Relaxed structures: amorphous Hf51Al20Y15La14 oxide

A learned potential made each cell by melting and quenching, and DFT then relaxed it at 0 K.

A cell of the glass, with its volume free (Al7Hf19La5O65Y6), relaxed in r2SCAN+rVV10:
102
Lattice="10.9916 0 0 0 10.9916 0 0 0 10.9916" pbc="T T T"
O 0.781 10.841 0.194
O 3.339 1.141 0.309
Al 3.693 6.038 0.25
O 6.483 8.03 0.359
Hf 7.562 9.843 0.449
Hf 6.999 6.021 0.499
Hf 10.067 7.896 0.54
O 2.271 5.056 0.656
Hf 2.075 9.472 0.687
Hf 3.087 3.087 0.838
O 5.184 2.752 0.854
O 3.21 7.539 0.981
O 7.586 4.125 1.267
O 5.188 5.716 1.265
Hf 4.988 0.734 1.512
O 8.72 6.514 1.468
O 10.828 4.571 1.706
O 8.899 9.106 1.733
O 3.714 10.1 1.879
O 0.5 7.7 2.004
O 1.875 2.286 2.215
Y 4.979 8.3 2.157
O 6.36 10.242 2.237
Hf 5.848 3.806 2.568
O 3.795 4.046 2.603
O 6.618 1.881 2.717
Al 0.553 3.218 2.691
O 9.947 2.537 2.822
Hf 8.962 4.602 2.858
Y 2.173 6.008 2.916
O 1.324 9.964 2.97
O 7.1 5.312 3.411
O 4.337 1.007 3.461
Y 8.267 7.737 3.604
Al 0.512 8.513 3.611
O 3.377 8.335 3.737
O 6.035 7.524 3.799
O 9.691 6.064 3.936
Hf 3.013 10.364 3.917
Hf 6.443 0.393 4.124
O 1.172 4.195 4.053
Al 9.566 2.03 4.429
O 10.039 8.93 4.446
O 5.565 3.877 4.627
O 1.174 7.109 4.592
O 3.649 5.858 4.719
O 7.552 9.668 4.69
La 3.353 3.162 4.773
O 8.941 3.643 4.81
O 8.2 1.085 4.929
Hf 5.737 5.945 5.077
O 5.023 10.067 5.081
O 10.677 0.935 5.26
Hf 2.874 7.678 5.641
Hf 9.307 10.345 5.622
O 2.984 0.986 5.726
O 2.163 9.591 5.681
O 5.77 1.444 5.828
La 10.67 5.149 5.797
O 7.512 7.147 5.836
Al 4.526 0.312 6.259
O 4.806 7.558 6.34
Hf 6.459 8.827 6.322
Y 7.288 2.928 6.506
Y 1.144 0.422 6.874
O 6.244 5.005 6.958
O 3.54 3.979 7.197
O 7.96 10.074 7.191
O 0.522 2.984 7.253
O 10.501 10.005 7.274
O 9.063 4.175 7.426
O 10.354 6.911 7.36
O 2.308 7.506 7.638
O 4.781 10.462 7.738
O 8.545 1.62 7.964
La 8.153 6.401 8.072
Al 9.936 2.748 8.218
O 6.566 8.1 8.224
Hf 2.132 3.398 8.452
O 2.311 1.286 8.647
O 5.99 2.638 8.592
Hf 5.102 4.455 8.568
Hf 0.713 7.101 8.733
Hf 9.192 10.704 8.745
O 10.782 1.065 8.877
La 4.37 8.297 8.869
O 1.231 5.159 9.015
Y 4.406 0.917 9.382
O 4.249 6.042 9.602
O 6.854 5.107 9.741
O 3.729 3.401 9.758
O 9.73 3.415 9.913
O 8.953 8.954 10.026
Al 1.115 1.1 10.079
O 3.283 9.812 10.129
O 10.136 6.293 10.171
La 7.522 2.498 10.439
O 0.83 8.26 10.376
O 1.286 2.845 10.479
O 8.527 0.427 10.568
Hf 0.11 4.569 10.718
O 5.983 0.184 10.779

A cell of the glass, with its volume free (Al8Hf18La5O63Y5), relaxed in r2SCAN+rVV10:
99
Lattice="10.8952 0 0 0 10.8952 0 0 0 10.8952" pbc="T T T"
O 0.487 8.977 0.111
O 2.395 1.268 0.173
Hf 2.048 4.849 0.163
O 0.056 6.054 0.216
O 8.325 5.584 0.494
La 8.726 10.178 0.529
Y 4.725 1.857 0.603
O 7.312 1.102 0.669
O 9.357 3.243 0.714
Hf 4.47 6.872 0.806
O 6.158 3.671 0.891
Al 10.093 4.779 1.201
Al 0.229 7.608 1.158
O 4.801 10.75 1.379
O 0.868 4.051 1.633
O 6.779 8.342 1.553
O 3.338 5.32 1.703
O 9.438 7.928 1.712
Y 1.168 1.821 1.841
Hf 7.689 2.613 1.808
O 10.228 0.699 1.93
O 3.859 8.359 2.084
Hf 7.638 6.541 2.189
O 5.682 6.168 2.257
O 1.339 7.266 2.438
O 3.614 2.549 2.499
Hf 5.474 9.418 2.635
O 2.16 0.084 2.817
O 9.858 5.271 2.875
O 6.145 2.132 3.102
Y 5.016 4.27 3.125
O 8.374 10.156 3.059
O 7.395 4.58 3.182
Al 9.222 8.651 3.352
Al 9.463 0.581 3.493
O 8.668 2.214 3.612
La 1.553 5.15 3.633
Y 2.144 8.981 3.556
O 8.19 7.36 3.936
O 1.517 2.468 4.012
Hf 3.328 1.265 4.05
O 10.744 9.009 4.105
O 4.301 10.301 4.24
Hf 8.968 4.362 4.468
O 5.81 8.324 4.563
O 3.586 4.832 4.849
Hf 6.85 1.748 4.967
O 10.021 0.704 5.151
O 4.867 2.061 5.347
O 0.467 6.453 5.337
O 6.877 10.711 5.252
O 10.797 3.876 5.502
Al 5.416 9.732 5.639
Hf 0.542 1.899 5.702
O 2.04 8.703 5.732
O 2.177 0.732 5.778
Hf 7.168 7.29 5.758
O 7.88 3.256 5.853
O 8.645 5.692 5.885
O 6.023 5.588 5.971
Hf 10.854 8.321 6.033
O 8.837 8.492 6.235
Hf 4.142 4.903 6.771
O 4.42 10.599 6.922
Hf 0.276 5.334 6.984
O 6.228 8.747 7.055
Hf 2.501 10.042 7.119
O 6.87 1.365 7.279
Hf 7.434 4.586 7.347
O 0.137 9.988 7.25
O 3.15 2.99 7.424
La 8.128 10.342 7.439
Hf 4.944 1.763 7.487
O 5.564 3.746 7.624
O 2.196 5.556 7.648
O 0.215 1.992 7.743
O 10.857 7.153 7.787
O 4.474 6.636 7.927
O 7.405 6.525 8.044
O 9.636 4.713 8.151
Al 0.153 0.341 8.444
O 2.571 8.64 8.528
Al 2.872 6.943 8.6
O 1.873 0.292 8.782
Hf 5.978 7.785 8.912
Hf 2.395 2.334 9.221
O 4.36 1.336 9.324
O 7.571 3.839 9.295
O 9.601 0.525 9.384
Y 9.611 2.873 9.431
La 9.318 6.97 9.411
O 7.762 8.836 9.439
O 0.864 3.531 9.87
O 5.902 6.172 10.33
O 2.792 6.591 10.336
O 4.709 8.456 10.294
O 3.45 3.648 10.351
Al 6.881 4.747 10.6
La 2.76 9.825 10.769

A cell of the glass, with its volume free (Al7Hf19La5O65Y6), relaxed in r2SCAN+rVV10:
102
Lattice="11.0328 0 0 0 11.0328 0 0 0 11.0328" pbc="T T T"
O 6.98 6.994 0.006
O 6.937 0.271 0.205
O 9.267 1.738 0.234
O 9.694 9.545 0.16
Hf 2.387 7.645 0.263
O 6.741 4.434 0.419
Hf 2.56 10.952 0.438
O 9.729 5.322 0.801
O 0.356 7.369 0.922
O 0.726 2.955 1.087
La 3.866 4.498 1.138
La 5.79 9.268 1.108
Y 7.175 2.348 1.158
O 3.246 1.659 1.532
Hf 7.879 5.717 1.471
O 8.699 7.683 1.516
Al 10.213 8.554 1.568
O 1.03 0.367 1.807
O 2.864 9.262 1.889
O 2.963 6.577 2.077
La 0.608 5.143 2.19
O 5.396 3.196 2.294
Al 1.602 2.082 2.424
O 8.252 3.862 2.552
O 5.387 0.041 2.719
O 2.49 3.692 2.924
O 10.901 8.952 3.106
O 6.767 5.909 3.236
O 5.624 8.222 3.22
O 8.232 10.168 3.179
Hf 4.348 1.647 3.275
Hf 1.464 10.134 3.353
O 7.087 1.9 3.573
Hf 3.73 7.663 3.644
O 2.452 0.969 3.9
O 0.443 2.501 3.865
Hf 6.548 4.008 3.968
Y 9.265 2.374 4.105
Hf 6.834 11.011 4.212
O 0.375 5.506 4.373
O 2.671 9.054 4.572
O 4.693 3.212 4.655
O 3.413 5.966 4.721
Hf 6.756 7.383 4.895
Y 9.571 9.519 4.935
O 0.299 10.898 4.875
O 8.832 7.305 4.959
Y 2.206 4.239 5.087
Al 1.058 1.416 5.229
O 8.16 3.819 5.196
O 4.951 0.679 5.354
O 8.467 0.706 5.437
O 4.838 7.742 5.545
O 7.069 9.414 5.543
O 6.15 5.444 5.725
Hf 10.487 6.453 5.839
Al 4.432 6.036 6.23
O 2.344 2.094 6.28
O 10.687 2.105 6.318
O 0.132 8.175 6.347
Hf 4.517 2.425 6.531
La 3.773 9.85 6.516
O 3.761 4.368 6.833
O 0.974 5.137 6.893
Hf 7.554 4.414 7.094
O 9.429 5.341 7.141
O 6.277 2.849 7.195
Hf 9.119 1.034 7.317
O 6.963 7.47 7.322
O 9.276 9.942 7.265
Hf 10.718 3.754 7.604
Hf 7.342 9.338 7.636
O 1.875 10.728 7.605
O 3.947 6.777 7.785
O 8.814 2.952 7.892
O 5.466 9.953 8.095
Al 2.18 1.331 8.259
O 4.004 1.344 8.268
La 0.341 9.183 8.53
O 7.556 0.481 8.569
O 1.308 2.892 8.578
Y 2.614 5.257 8.644
O 6.819 5.136 8.775
O 10.254 0.715 9.059
Y 5.635 7.002 9.194
O 1.354 7.088 9.291
Hf 5.586 0.593 9.431
O 10.564 4.17 9.601
O 9.609 7.372 9.563
O 7.531 9.182 9.734
Al 6.011 4.1 9.884
O 4.432 4.865 9.887
O 1.731 1.08 10.072
O 5.9 2.411 10.177
Hf 8.709 0.033 10.34
Hf 10.855 6.068 10.295
Hf 0.077 2.31 10.402
O 1.734 9.395 10.509
Al 8.438 8.016 10.71
O 4.42 10.713 10.737
O 4.297 7.782 10.791
O 1.863 5.414 10.994

A cell of the glass, with its volume free (Al7Hf19La6O65Y5), relaxed in r2SCAN+rVV10:
102
Lattice="10.9338 0 0 0 10.9338 0 0 0 10.9338" pbc="T T T"
O 5.484 2.248 0.16
O 0.511 2.945 0.204
O 7.502 9.473 0.227
O 5.268 5.077 0.342
O 1.546 8.605 0.528
O 7.222 6.956 0.623
O 10.114 7.753 0.637
La 9.148 2.187 0.803
O 3.264 10.782 0.773
O 10.574 0.022 0.95
Hf 1.388 1.027 0.995
O 7.728 3.989 0.992
Al 6.035 3.626 1.13
O 2.944 2.554 1.239
O 3.024 5.568 1.529
Hf 1.392 4.13 1.633
O 7.26 0.764 1.843
Y 5.179 7.01 1.818
Hf 0.066 9.254 2.097
Hf 7.25 9.789 2.229
La 8.911 6.252 2.334
O 5.2 9.518 2.299
O 0.481 2.31 2.38
O 0.19 5.361 2.506
Al 3.564 10.497 2.6
O 1.653 10.643 2.606
O 5.366 3.441 2.73
O 9.008 8.822 2.7
Al 3.744 2.802 2.838
O 4.086 1.151 3.364
O 6.715 7.04 3.519
O 3.984 7.394 3.506
O 0.938 8.119 3.505
O 2.455 3.773 3.603
La 2.25 6.25 3.885
O 8.299 4.845 3.956
Y 10.847 1.415 4.14
O 10.456 10.247 4.133
O 8.738 2.012 4.162
O 7.218 10.075 4.213
La 6.417 1.671 4.275
O 3.398 10.038 4.4
O 9.3 7.114 4.805
La 5.252 8.76 4.855
Hf 8.945 9.128 4.968
O 1.785 1.218 5.125
Y 1.443 9.545 5.145
Hf 7.227 6.067 5.237
Al 3.56 0.77 5.3
O 0.03 3.561 5.306
Hf 8.912 3.589 5.347
O 3.976 2.59 5.61
O 6.717 3.877 5.608
Hf 2.054 3.251 5.8
O 5.243 0.306 5.916
O 5.279 6.237 6.085
O 2.312 7.648 6.063
O 7.362 8.028 6.056
O 2.77 5.008 6.54
La 10.857 6.535 6.542
O 10.603 8.868 6.464
O 8.357 10.445 6.533
O 8.759 5.305 6.659
O 2.985 0.142 7.063
O 8.558 2.559 7.078
Y 5.123 3.957 7.105
Hf 3.787 6.972 7.295
O 4.922 8.689 7.402
O 1.543 2.432 7.608
Al 4.745 0.344 7.689
Hf 7.037 9.158 7.653
O 10.74 0.315 7.829
Al 1.584 0.597 8.136
Hf 8.774 0.858 8.098
Al 10.652 9.443 8.175
O 6.515 0.061 8.284
O 4.671 2.087 8.279
O 10.922 4.971 8.259
Hf 8.892 4.293 8.446
O 6.872 4.234 8.68
O 4.723 5.804 8.763
O 10.437 7.728 8.829
O 8.879 9.596 8.84
O 6.989 7.629 8.949
O 1.452 9.717 8.883
O 2.458 7.185 9.141
O 9.923 2.757 9.228
Hf 0.925 3.5 9.234
O 4.282 10.794 9.449
O 3.032 3.828 9.661
O 1.854 1.268 9.832
O 8.693 5.848 9.759
Hf 6.589 5.824 9.865
O 8.155 1.169 9.972
Hf 3.79 2.005 10.075
Hf 8.559 8.032 10.225
Hf 3.064 9.282 10.221
Hf 0.686 7.183 10.292
Hf 3.399 5.71 10.428
Y 6.356 0.275 10.539
O 1.248 5.308 10.662
O 4.232 7.738 10.863

A cell of the glass, with its volume free (Al8Hf19La5O65Y5), relaxed in r2SCAN+rVV10:
102
Lattice="10.875 0 0 0 10.875 0 0 0 10.875" pbc="T T T"
O 6.419 0.092 0.18
O 4.156 5.021 0.227
O 0.855 8.056 0.204
O 3.067 9.854 0.268
O 10.388 10.189 0.364
O 6.645 5.363 0.534
O 5.355 2.604 0.639
O 0.145 2.288 0.826
O 8.281 8.276 0.845
Y 8.522 4.164 0.915
O 8.275 1.824 0.956
O 1.376 4.749 1.003
Hf 6.634 9.321 1.46
Hf 9.91 0.788 1.575
Hf 10.052 8.513 1.734
O 10.445 6.575 1.839
Y 5.083 4.291 2.179
O 3.969 8.035 2.163
Hf 3.351 9.969 2.216
Hf 6.482 1.442 2.312
O 8.042 10.604 2.299
Hf 0.767 3.353 2.456
O 7.056 3.439 2.513
O 5.217 10.568 2.455
O 9.842 4.102 2.725
O 2.843 3.688 2.926
O 10.585 10.181 2.906
O 2.613 0.886 2.96
O 6.377 8.021 3.179
O 10.734 1.655 3.505
O 1.956 9.146 3.518
O 4.964 2.253 3.606
Al 4.754 7.457 3.637
O 9.118 8.23 3.674
O 4.442 5.727 3.865
O 7.921 5.694 4.025
Al 3.273 2.321 4.057
Y 10.255 5.878 4.107
O 1.722 6.432 4.109
O 7.297 1.291 4.238
Hf 1.171 0.008 4.263
Al 2.708 4.964 4.319
Al 7.663 7.379 4.273
Y 8.84 10.544 4.427
Y 7.963 3.529 4.512
O 0.963 4.108 4.451
Al 2.201 7.927 4.793
O 3.947 8.027 5.152
O 1.898 1.759 5.276
O 3.483 3.757 5.471
O 10.792 10.188 5.694
O 2.66 10.365 5.734
Hf 0.112 2.792 5.835
O 9.618 4.223 5.763
O 6.816 7.711 5.808
O 9.29 1.592 5.985
O 9.578 6.801 6.047
O 6.673 3.809 6.236
O 1.479 8.023 6.43
O 8.615 9.58 6.436
La 5.78 1.713 6.475
La 5.409 5.821 6.585
Al 2.264 0.763 6.931
O 2.803 5.838 6.922
Hf 10.353 8.342 6.894
O 5.248 10.271 6.918
Hf 3.606 9.066 7.114
O 3.534 1.912 7.397
Hf 6.834 9.008 7.383
Hf 9.568 0.323 7.53
O 0.627 1.312 7.506
O 0.782 3.756 7.519
Hf 2.85 3.866 7.473
La 9.162 5.155 7.94
O 5.101 7.895 7.939
Al 1.756 6.762 8.012
O 7.568 0.146 8.188
O 2.721 10.52 8.298
O 4.522 4.434 8.359
O 0.014 6.852 8.398
O 10.64 9.687 8.446
O 8.066 8.008 8.601
O 6.786 5.646 8.741
O 2.494 8.201 8.786
O 5.818 2.104 8.92
O 9.511 1.481 9.227
Hf 0.45 2.407 9.465
O 2.483 3.111 9.601
O 2.045 5.823 9.597
O 7.767 3.428 9.812
Hf 5.844 4.114 9.848
La 3.901 1.077 9.913
Hf 7.486 1.379 9.867
O 10.56 4.214 9.888
Hf 1.2 9.741 9.864
O 1.484 0.808 10.161
Hf 7.39 7.012 10.207
O 9.101 6.05 10.44
Al 2.582 4.504 10.623
Hf 0.204 6.106 10.744
La 3.727 7.456 10.662
O 5.856 8.217 10.825

A cell of the glass, with its volume free (Al7Hf18La5O63Y6), relaxed in r2SCAN+rVV10:
99
Lattice="10.9426 0 0 0 10.9426 0 0 0 10.9426" pbc="T T T"
Hf 0.539 3.074 0.222
O 10.081 9.975 0.245
O 7.758 5.358 0.335
Hf 1.251 10.34 0.288
O 2.591 3.053 0.351
O 9.552 3.241 0.616
O 4.89 0.794 0.7
O 8.449 8.013 0.81
O 7.022 2.936 1.03
O 2.851 9.171 0.99
O 1.226 5.062 1.312
O 0.611 7.734 1.357
Al 8.968 9.519 1.523
O 7.921 0.004 1.624
O 5.983 7.202 1.591
La 5.11 9.496 1.567
O 4.406 4.303 1.72
Hf 5.212 2.416 1.781
Hf 8.435 4.27 1.969
Al 0.272 6.253 2.248
O 3.31 6.987 2.172
O 0.763 2.585 2.285
O 1.039 10.3 2.379
Hf 2.441 3.82 2.513
O 9.552 5.879 2.508
O 3.48 2.027 2.948
Hf 4.898 6.015 2.873
Hf 2.11 8.511 2.852
O 6.798 5.052 3.031
O 9.405 9.24 3.216
O 6.209 1.826 3.471
O 6.622 9.567 3.529
La 7.908 7.348 3.641
O 3.629 9.797 3.564
Hf 7.576 0.402 3.68
O 1.133 6.764 3.718
O 8.903 3.48 3.774
O 9.526 0.957 3.873
Hf 10.707 2.668 4.145
O 1.044 4.267 4.114
O 3.633 4.741 4.068
Hf 10.874 10.397 4.063
Hf 3.164 0.703 4.418
O 5.526 7.084 4.49
O 1.186 1.05 4.67
O 1.331 9.024 4.747
Y 6.917 4.288 5.076
Al 1.127 5.721 5.126
Y 5.666 9.137 5.493
O 8.134 5.895 5.629
O 7.395 0.038 5.741
O 4.566 0.086 5.742
Al 3.506 4.089 5.694
O 3.296 2.345 5.777
O 10.513 10.296 6.045
O 10.706 2.945 6.171
O 8.028 8.452 6.167
O 7.569 2.764 6.412
O 2.184 5.025 6.435
O 0.11 6.585 6.362
O 5.053 4.356 6.505
Hf 0.953 8.706 6.708
La 5.365 1.78 7.03
Hf 8.785 10.215 7.01
Hf 8.994 6.863 7.172
O 1.989 10.315 7.273
O 2.547 7.672 7.353
La 1.252 1.483 7.506
Hf 9.153 3.013 7.507
O 5.401 8.678 7.684
O 10.124 8.563 7.84
O 9.669 4.973 7.877
O 9.714 1.126 8.013
Y 4.338 6.402 8
Hf 0.835 5.203 8.147
O 3.361 2.234 8.619
Y 3.29 9.39 8.78
O 7.828 10.361 8.763
O 5.121 0.169 8.865
Al 6.227 9.711 8.885
O 0.613 3.424 9.048
O 8.22 7.201 9.026
O 7.838 2.853 9.117
O 2.838 5.111 9.152
O 5.921 5.659 9.431
O 0.473 6.332 9.656
Al 3.335 3.574 9.78
O 3.951 7.552 9.765
O 1.266 8.891 9.822
Al 4.171 1.167 10.019
O 2.718 0.184 10.089
Y 10.11 8.011 10.102
Hf 6.724 4.002 10.215
O 4.979 2.959 10.26
La 8.818 1.04 10.483
O 6.16 9.012 10.453
O 0.292 1.203 10.654
Hf 6.898 7.128 10.663
Y 2.3 6.943 10.926
